Relaxed structures: amorphous Hf61Al29Si10 oxide

A learned potential made each cell by melting and quenching, and DFT then relaxed it at 0 K.

A cell of the glass, with its volume free (Al10Hf21O65Si4), relaxed in r2SCAN+rVV10:
100
Lattice="10.5913 0 0 0 10.5913 0 0 0 10.5913" pbc="T T T"
O 0.288 4.183 0.044
O 2.252 9.123 0.022
O 6.08 10.09 0.108
Hf 4.193 2.945 0.201
Al 9.24 7.362 0.283
O 7.754 8.281 0.325
Hf 4.214 9.658 0.529
Hf 10.474 10.295 0.496
O 1.538 6.117 0.658
O 8.563 10.565 0.761
O 3.757 1.016 0.919
Hf 7.264 4.785 0.896
O 10.506 8.314 0.992
O 5.852 3.338 1.321
O 9.045 5.911 1.284
O 4.057 7.501 1.306
Al 0.138 5.279 1.485
O 8.502 3.31 1.597
Hf 1.822 7.806 1.714
Hf 7.103 9.461 1.912
O 10.165 1.393 2.229
O 1.374 10.074 2.186
O 3.496 3.055 2.331
O 5.968 5.541 2.304
O 4.922 9.898 2.439
O 0.381 4.008 2.735
O 6.595 7.881 2.848
Si 0.743 0.688 3.014
Hf 3.837 0.992 2.98
O 0.534 6.677 2.993
Hf 5.145 3.931 3.248
Hf 4.86 7.038 3.238
Hf 9.203 2.993 3.345
O 3.417 5.326 3.33
O 8.521 9.687 3.373
O 1.896 1.684 3.523
O 2.944 8.053 3.508
O 5.445 1.799 3.697
Hf 2.051 3.944 3.844
O 7.086 3.465 4.299
O 0.094 0.186 4.438
O 9.168 4.771 4.364
O 8.519 1.397 4.664
Hf 10.228 6.394 4.719
Si 9.06 10.437 4.653
O 3.309 0.153 4.849
O 5.445 5.425 4.794
O 3.611 3.224 4.994
O 8.225 7.059 5.063
O 5.164 7.943 5.143
Hf 6.573 1.639 5.374
O 0.629 2.716 5.356
Hf 3.256 8.746 5.385
O 1.146 5.131 5.542
Hf 7.46 5.16 5.471
O 6.597 10.282 5.479
Hf 1.609 0.905 5.767
O 1.409 9.36 5.889
Hf 7.025 8.399 6.043
O 9.071 9.592 6.044
Al 4.686 5.985 6.331
O 3.135 6.838 6.377
O 0.049 7.229 6.493
Si 3.832 3.066 6.601
O 4.702 1.674 6.67
Al 0.834 3.791 6.866
O 6.319 6.421 6.937
O 8.577 5.074 7.048
O 7.077 2.644 7.065
O 2.369 2.518 7.164
O 4.395 4.433 7.165
Al 1.571 6.524 7.168
O 3.948 9.368 7.231
Hf 0.026 9.077 7.444
O 0.994 0.4 7.635
Al 4.579 0.289 7.786
O 7.514 8.409 7.992
O 10.456 2.978 8.068
O 1.516 5.069 8.135
O 6.282 0.34 8.201
O 1.591 8.011 8.249
Si 6.747 1.951 8.498
Hf 7.747 6.081 8.547
Al 2.951 8.946 8.804
Al 1.775 1.528 8.89
O 3.28 0.301 9.016
O 9.39 6.84 9.231
O 9.771 9.654 9.215
O 8.086 1.497 9.308
O 5.48 2.538 9.3
O 4.345 8.093 9.495
Hf 7.704 9.877 9.477
O 8.061 4.278 9.633
O 2.469 2.961 9.719
Hf 9.62 2.904 9.78
Al 1.894 4.734 9.902
O 0.473 1.33 10.116
O 6.267 6.03 10.099
O 3.701 5.027 10.334
Al 4.599 6.573 10.407

A cell of the glass, with its volume free (Al10Hf22O65Si3), relaxed in r2SCAN+rVV10:
100
Lattice="10.7023 0 0 0 10.7023 0 0 0 10.7023" pbc="T T T"
O 10.515 0.309 0.136
O 0.22 5.793 0.075
O 5.74 2.579 0.33
Si 5.929 4.199 0.54
O 2.114 9.918 0.609
Al 6.583 1.028 0.654
O 8.293 1.387 0.704
O 0.631 2.786 0.723
O 7.424 4.627 0.823
O 7.812 9.289 0.775
O 4.88 8.487 1.29
Hf 1.762 1.305 1.38
O 0.113 8.669 1.393
O 3.665 2.062 1.458
O 9.145 6.468 1.631
O 2.45 7.58 1.729
Hf 9.395 10.313 1.73
O 4.898 4.602 1.776
Hf 0.506 6.629 1.906
O 6.012 0.279 2.076
Hf 4.41 6.632 2.095
Al 1.726 9.224 2.282
Hf 6.494 9.14 2.437
O 1.522 5.094 2.625
O 0.591 0.061 2.691
O 6.387 7.028 2.699
O 3.094 10.197 2.997
O 9.015 0.975 3.141
Hf 4.192 2.794 3.235
O 8.475 8.869 3.164
O 2.085 2.459 3.308
Hf 8.255 6.534 3.441
O 6.197 2.439 3.567
Hf 8.212 2.754 3.855
O 8.045 4.693 3.924
O 10.369 6.776 3.863
O 3.996 6.688 3.96
O 1.639 8.595 4.19
O 10.308 2.964 4.346
Hf 1.331 4.064 4.286
Hf 10.605 0.87 4.54
Si 2.681 9.901 4.533
O 6.63 9.794 4.558
O 3.603 4.107 4.83
O 4.143 1.558 4.899
Al 8.225 9.085 5
Al 0.736 7.377 5.148
O 1.69 0.282 5.168
Hf 6.109 0.95 5.205
O 8.055 7.336 5.299
O 9.763 9.867 5.319
O 7.963 1.661 5.44
O 1.712 5.908 5.436
O 3.887 9.533 5.507
Hf 3.741 6.057 5.785
O 1.611 3.238 6.286
O 5.468 7.138 6.332
O 5.788 2.766 6.405
Hf 3.763 2.748 6.533
O 10.54 1.143 6.654
O 0.427 7.896 6.862
O 5.766 0.097 7.067
Si 1.021 2.055 7.23
Hf 7.3 7.07 7.207
Hf 4.677 8.885 7.206
O 8.241 8.926 7.172
O 7.556 5.119 7.263
O 3.142 7.451 7.271
O 2.518 1.346 7.434
Hf 10.097 9.808 7.429
O 4.241 4.684 7.466
Hf 6.321 3.863 7.987
Al 1.57 7.185 8.088
Al 6.143 1.085 8.474
O 6.135 8.337 8.501
O 8.789 0.245 8.648
O 4.708 2.184 8.646
O 1.873 5.502 8.599
O 0.993 10.253 8.612
O 7.409 2.371 8.746
O 0.48 2.534 8.667
Al 2.548 0.251 8.806
O 3.747 9.68 8.874
Al 3.655 5.253 9.203
O 8.02 6.947 9.265
O 9.801 8.769 9.344
Hf 7.794 9.17 9.422
O 9.474 3.944 9.736
O 5.509 4.731 9.729
O 1.627 8.001 9.652
Hf 9.339 1.84 9.768
O 6.325 0.078 9.88
Hf 0.954 4.111 9.958
O 2.617 1.305 10.14
O 3.024 3.88 10.129
Al 0.536 9.366 10.239
Al 3.964 2.395 10.354
O 3.902 6.558 10.401
Hf 8.832 5.672 10.525
Hf 3.415 8.473 10.549

A cell of the glass, with its volume free (Al10Hf21O65Si4), relaxed in r2SCAN+rVV10:
100
Lattice="10.444 0 0 0 10.444 0 0 0 10.444" pbc="T T T"
O 7.355 10.271 0.016
Hf 3.021 4.52 0.116
O 6.1 7.598 0.064
O 9.217 4.695 0.258
Hf 6.447 1.688 0.405
Si 2.703 9.988 0.827
Hf 10.219 3.004 1.139
O 8.468 1.803 1.233
Hf 4.299 7.579 1.206
Al 7.17 5.295 1.275
O 4.225 3.272 1.36
O 1.653 3.755 1.435
O 3.108 5.953 1.637
Hf 8.808 10.086 1.631
O 3.199 0.764 1.688
O 6.735 3.596 1.652
O 2.386 8.633 1.661
O 0.277 6.736 1.954
O 5.651 5.916 2.199
O 6.191 1.07 2.263
O 0.65 1.646 2.349
O 8.123 6.25 2.37
O 7.699 8.75 2.399
Hf 2.677 2.407 2.679
Al 5.179 4.151 2.66
O 5.123 8.628 2.74
O 0.118 9.58 2.69
O 9.241 3.91 2.818
Al 1.066 8.086 2.914
Hf 7.822 2.448 3.23
Al 2.558 5.581 3.269
O 8.604 0.605 3.366
Hf 6.769 7.416 3.505
O 3.611 4.207 3.606
Hf 9.613 5.772 3.714
O 2.551 7.297 3.81
Hf 5.539 10.417 3.802
O 1.107 4.928 4.015
Hf 0.011 0.76 4.133
O 4.108 1.471 4.109
O 6.286 3.655 4.076
O 1.683 2.093 4.513
O 0.061 7.589 4.473
O 6.616 1.411 4.826
O 9.361 2.411 4.901
O 7.997 6.531 4.931
O 5.052 6.947 4.864
O 6.881 9.194 4.95
Al 3.562 7.935 5.115
O 4.179 9.569 5.162
O 1.463 10.096 5.199
Si 5.934 2.796 5.517
Hf 1.012 3.655 5.643
O 9.377 10.054 5.608
O 9.619 4.786 5.656
Hf 3.097 0.742 5.758
O 5.018 4.166 6.011
Al 5.374 5.867 6.144
Hf 0.387 8.635 6.181
Si 7.883 9.665 6.155
Al 8.919 3.255 6.5
O 2.386 7.941 6.493
O 7.19 2.936 6.644
O 4.981 1.938 6.732
O 2.363 2.372 6.773
O 2.073 4.809 6.938
Hf 8.697 6.277 6.954
O 10.425 2.552 7.136
O 8.344 8.381 7.108
O 6.657 6.11 7.301
O 0.193 6.903 7.26
O 7.348 0.17 7.382
O 4.109 6.129 7.351
Hf 3.719 3.655 7.557
O 3.111 0.116 7.773
Al 6.508 1.664 7.871
O 8.819 4.497 7.892
Hf 2.162 6.577 8.021
O 0.338 9.995 8.015
O 5.596 8.652 8.3
Hf 1.24 1.618 8.459
Al 4.463 9.981 8.752
Hf 5.479 6.321 8.988
O 5.383 1.02 9.178
O 7.358 2.57 9.217
O 2.602 2.911 9.224
O 4.623 4.374 9.182
O 8.645 7.016 9.211
Hf 7.433 8.743 9.184
Al 8.115 4.136 9.397
O 1.213 7.885 9.458
Si 0.518 9.335 9.474
O 1.283 5.397 9.623
O 10.41 2.187 9.805
O 3.619 6.64 9.782
O 6.845 5.19 9.999
O 1.507 10.43 10.222
Hf 10.25 6.505 10.421
O 9.641 9.072 10.372
O 3.938 9.393 10.371

A cell of the glass, with its volume free (Al10Hf21O63Si3), relaxed in r2SCAN+rVV10:
97
Lattice="10.4838 0 0 0 10.4838 0 0 0 10.4838" pbc="T T T"
O 1.943 1.546 0.076
O 1.086 4.469 0.14
O 8.831 5.144 0.089
O 5.709 7.627 0.073
Hf 9.952 8.851 0.114
Si 6.024 1.075 0.247
O 6.817 2.526 0.166
O 5.99 4.946 0.265
Al 4.649 6.212 0.312
Al 2.591 10.407 0.278
O 8.184 7.907 0.465
O 9.68 0.202 0.667
Hf 0.152 1.9 0.898
Al 2.664 3.814 0.954
Al 0.996 6.154 1.044
Hf 7.776 4.002 1.279
O 2.662 5.637 1.563
O 0.558 7.927 1.655
O 5.481 0.995 1.771
Hf 6.859 7.205 1.79
O 4.199 3.677 1.985
O 3.018 10.374 2.02
O 9.524 3.2 2.131
O 4.916 6.573 2.079
O 1.724 2.93 2.281
O 0.118 5.727 2.635
O 7.289 5.355 2.713
O 6.364 8.854 2.754
O 0.352 0.947 2.882
O 7.008 2.778 2.912
Al 5.246 2.732 3.014
Hf 3.895 5.38 3.267
O 8.367 7.433 3.281
Hf 4.864 10.141 3.261
Hf 0.47 3.966 3.546
Hf 10.421 7.618 3.518
Hf 2.298 1.081 3.635
O 9.385 9.448 3.711
O 4.247 1.588 3.867
Si 10.076 0.333 4.176
Al 8.089 2.721 4.269
O 2.061 5.198 4.342
Al 7.569 8.919 4.272
O 4.985 4.036 4.364
O 9.146 4.108 4.567
Hf 7.969 5.848 4.612
O 3.288 9.943 4.585
O 6.391 10.31 4.645
O 4.178 6.853 4.713
O 8.91 1.258 4.757
O 1.471 8.061 4.784
O 1.439 2.647 4.9
O 0.905 0.165 5.149
O 6.777 7.532 5.16
O 9.662 6.759 5.325
O 7.04 2.572 5.644
Hf 2.447 6.572 5.739
Al 2.12 9.476 5.949
O 6.775 5.189 6.11
O 8.394 9.341 6.051
Hf 5.32 3.492 6.325
Hf 7.198 0.633 6.352
Hf 5.34 7.295 6.518
O 5.334 1.414 6.816
Hf 1.546 2.151 6.839
O 4.108 5.574 6.848
O 3.393 8.268 6.888
Hf 9.564 8.027 7.033
O 2.632 0.407 7.124
O 3.4 3.128 7.108
O 0.924 8.749 7.255
O 10.2 1.656 7.365
O 5.883 9.315 7.529
O 1.632 6.232 7.571
Al 7.416 5.208 7.81
O 8.673 3.852 7.926
O 9 6.251 7.912
O 1.116 3.778 8.008
Hf 4.418 0.182 8.071
O 6.495 6.801 8.107
O 7.805 1.274 8.155
O 6.01 4.013 8.211
Si 9.038 2.28 8.309
Hf 2.899 4.739 8.303
Hf 2.196 7.984 8.803
O 8.955 8.877 8.755
Hf 10.152 4.938 9.111
Hf 6.974 8.474 9.294
O 3.456 6.51 9.489
O 4.878 1.555 9.61
O 3.65 9.528 9.572
O 9.648 2.652 9.784
Al 5.452 3.482 9.798
O 0.572 6.875 9.847
O 3.701 3.898 9.954
O 1.337 9.364 10.026
O 6.653 10.225 10.175

A cell of the glass, with its volume free (Al10Hf21O65Si4), relaxed in r2SCAN+rVV10:
100
Lattice="10.6187 0 0 0 10.6187 0 0 0 10.6187" pbc="T T T"
Hf 4.399 6.177 0.134
O 0.278 5.811 0.241
O 9.977 8.22 0.175
O 1.952 10.553 0.197
Hf 9.689 2.183 0.592
Hf 4.72 2.578 0.646
O 7.203 7.538 0.757
O 3.317 8.08 0.937
O 5.171 0.737 0.982
Hf 1.715 4.463 1.045
O 9.219 4.045 1.056
Si 10.406 7.063 1.174
Al 6.784 0.207 1.287
O 2.903 2.863 1.485
Si 1.361 0.232 1.701
O 8.158 1.381 1.724
O 0.561 1.665 1.783
O 3.247 5.587 1.817
O 5.447 6.51 2.011
O 5.566 3.314 2.237
O 9.157 6.685 2.228
Si 7.134 6.789 2.158
O 0.254 9.819 2.2
O 0.986 7.236 2.278
O 2.507 0.427 2.845
O 0.817 4.088 2.848
O 7.376 5.296 2.86
Hf 3.32 7.454 2.873
O 6.857 10.237 2.929
Hf 9.385 4.508 2.99
Al 0.548 8.598 3.349
Hf 5.325 4.882 3.374
O 4.574 8.943 3.44
Hf 2.375 2.474 3.48
O 7.156 7.688 3.6
Hf 8.028 1.026 3.84
O 8.656 3.009 4.085
O 2.106 8.594 4.091
O 3.679 3.853 4.171
Al 6.19 9.141 4.187
O 4.199 6.365 4.364
Al 8.67 7.155 4.387
O 9.784 8.494 4.362
O 3.875 1.481 4.593
O 9.651 5.702 4.624
Hf 3.36 10.168 4.697
O 9.689 0.523 4.913
O 6.544 1.725 5.009
O 1.285 1.851 4.996
O 6.269 4.277 5.108
O 7.515 9.95 5.332
O 1.902 5.725 5.625
Hf 4.769 2.973 5.685
O 5.157 9.671 5.735
Si 0.068 1.431 5.928
Al 3.653 6.083 6.064
O 8.241 7.409 6.122
Hf 8.046 3.289 6.166
Hf 9.312 9.359 6.232
Hf 0.18 5.903 6.342
Al 6.309 0.442 6.366
O 9.968 2.763 6.445
O 2.342 10.084 6.368
O 5.409 6.622 6.726
O 0.252 7.9 6.72
O 3.716 4.318 6.933
O 3.232 7.633 6.885
O 10.612 0.205 7.075
O 4.949 1.541 7.051
O 7.78 1.476 7.074
O 8.973 4.931 7.096
Al 1.83 8.602 7.124
Hf 7.243 6.183 7.418
O 6.687 4.119 7.64
Hf 4.991 8.482 7.739
O 1.671 1.982 7.859
O 6.231 10.306 8.041
O 0.812 4.965 8.076
O 8.733 9.455 8.191
Hf 2.503 3.67 8.433
O 6.653 7.704 8.595
Al 4.842 0.974 8.717
O 1.612 9.003 8.837
Hf 1.139 0.394 8.856
Hf 7.988 0.657 8.88
O 3.916 10.104 8.966
O 8.581 6.239 9.21
Al 6.762 3.551 9.285
Hf 9.861 4.687 9.318
O 3.778 2.339 9.387
O 8.519 3.051 9.437
O 4.123 7.579 9.353
O 6.284 1.858 9.543
O 9.951 0.818 9.698
Hf 8.234 8.232 9.83
O 2.969 4.936 10.01
Al 3.013 9.005 10.065
O 0.686 3.327 10.175
O 5.679 4.509 10.308
O 7.518 10.083 10.502

A cell of the glass, with its volume free (Al10Hf21O63Si3), relaxed in r2SCAN+rVV10:
97
Lattice="10.3682 0 0 0 10.3682 0 0 0 10.3682" pbc="T T T"
O 3.182 2.238 0.057
O 7.789 0.452 0.377
Hf 9.693 10.207 0.497
Hf 7.401 6.782 0.651
Al 6.524 3.175 0.84
Hf 4.245 5.614 0.904
Hf 1.347 2.538 1.036
Hf 1.831 7.81 0.975
O 2.492 9.652 1.115
O 9.939 3.692 1.232
O 5.879 1.402 1.339
Hf 3.984 0.633 1.375
O 8.124 8.591 1.453
O 5.143 3.95 1.633
O 5.414 9.261 1.688
Al 6.969 10.041 1.807
O 2.609 4.599 1.909
O 0.242 8.899 1.859
O 0.046 1.061 1.977
O 5.925 6.446 2.091
O 3.492 7.216 2.053
O 8.687 6.078 2.182
O 7.513 3.238 2.326
O 2.507 1.688 2.389
O 0.902 6.464 2.363
Al 5.001 7.886 2.706
Hf 9.038 4.281 3.057
Si 1.788 5.305 3.123
Hf 1.497 10.302 3.064
Hf 9.66 7.663 3.191
O 7.39 0.102 3.444
O 3.62 10.189 3.386
Hf 5.803 4.049 3.555
O 0.749 4.125 3.656
O 1.528 8.448 4.021
O 7.792 7.724 4.08
Al 7.891 1.609 4.22
O 7.483 4.996 4.322
O 9.618 9.444 4.312
O 6.357 2.318 4.434
O 9.245 2.661 4.357
O 5.336 8.297 4.415
O 5.044 5.685 4.534
O 2.42 5.827 4.539
O 1.117 1.044 4.723
O 4.261 3.314 4.774
Al 7.876 9.36 4.794
Al 4.303 9.665 4.873
O 10.068 6.594 4.998
Hf 6.651 6.624 5.32
Hf 0.724 2.977 5.474
Al 10.218 0.157 5.607
O 8.342 0.592 5.727
Hf 1.651 7.717 5.841
Al 5.331 2.279 5.896
Hf 3.733 4.914 5.945
O 4.929 0.547 6.016
O 3.227 9.01 6.082
O 9.988 4.352 6.39
Si 9.526 5.873 6.387
O 7.367 8.603 6.36
O 2.198 3.656 6.649
O 0.55 9.288 6.668
O 7.945 5.913 6.811
O 0.012 1.55 6.89
O 6.879 2.721 6.867
O 2.807 6.433 7.014
O 5.371 5.763 7.118
O 4.608 3.247 7.32
O 10.347 6.818 7.466
Hf 8.452 1.546 7.623
Hf 4.096 10.133 7.806
O 2.654 1.177 7.93
O 5.376 8.441 7.923
Si 6.943 8.899 7.894
O 6.818 0.161 8.211
Hf 6.366 4.149 8.223
Hf 1.093 10.279 8.394
Hf 4.068 6.927 8.526
O 8.628 3.281 8.591
O 2.737 8.883 8.558
O 9.351 0.048 8.69
Hf 2.943 3.154 8.652
Al 9.622 7.632 8.843
O 7.872 8.073 8.941
O 4.257 4.711 9.289
O 6.237 2.577 9.529
O 1.194 3.829 9.505
O 4.68 0.164 9.713
O 0.405 8.667 9.715
Hf 9.654 4.423 9.808
Al 6.268 0.863 9.869
O 0.76 1.12 10.009
O 9.386 6.369 10.023
O 2.737 6.596 10.038
O 5.525 6.795 10.015
O 7.312 4.717 10.293
